Relaxed structures from a DFT study of the aqueous cleavage of the Ge-H bond of Ge(GeH3)3-H (a cluster model of germanium) by water; 3 further explicit waters

They can include metastable forms and fragments. Learned potentials proposed many of the starting structures.

The reactants' complex (4 Ge, 18 H and 4 O atoms, singlet), relaxed in B3LYP-D4 in a continuum of water:
26
pbc="F F F"
Ge -2 0.622 0.025
Ge -1.431 -1.261 1.469
Ge -1.06 -3.263 0.129
Ge 0.504 -0.809 2.883
H -2.641 -1.519 2.403
O 0.525 3.186 -1.713
O 1.476 1.941 0.556
O 1.104 0.918 -3.159
O 1.817 -0.395 -0.858
H -1.706 1.97 0.717
H -1.206 0.567 -1.292
H -3.505 0.584 -0.324
H 0.125 -3.039 -0.836
H -2.303 -3.611 -0.719
H -0.725 -4.482 1.016
H 0.451 -1.673 4.162
H 0.537 0.676 3.31
H 1.821 -1.125 2.148
H -0.442 3.25 -1.667
H 1.673 0.375 -0.254
H 0.772 1.9 1.222
H 1.09 2.457 -0.194
H 1.888 0.996 -3.723
H 0.699 2.414 -2.308
H 1.391 0.368 -2.387
H 1.146 -1.047 -0.603

The products' complex (4 Ge, 18 H and 4 O atoms, singlet), relaxed in B3LYP-D4 in a continuum of water:
26
pbc="F F F"
Ge 0.321 0.224 -3.496
Ge -0.212 -0.421 -1.198
Ge -1.411 1.356 -0.013
Ge -1.309 -2.592 -1.009
H -2.015 -1.75 3.23
O 1.399 -0.693 -0.328
O 1.384 1.74 2.582
O 0.969 -0.969 2.34
O 2.534 1.799 0.076
H 1.13 1.538 -3.508
H 1.155 -0.872 -4.192
H -0.977 0.441 -4.3
H -0.636 2.688 -0.094
H -2.797 1.562 -0.662
H -1.617 0.998 1.472
H -2.718 -2.517 -1.632
H -0.499 -3.677 -1.748
H -1.442 -2.998 0.472
H 1.1 -0.958 1.355
H 1.881 0.168 -0.259
H 0.518 2.175 2.547
H 1.178 0.771 2.574
H -2.135 -1.113 2.83
H 0.036 -1.201 2.466
H 2.124 1.881 0.973
H 2.038 2.419 -0.48
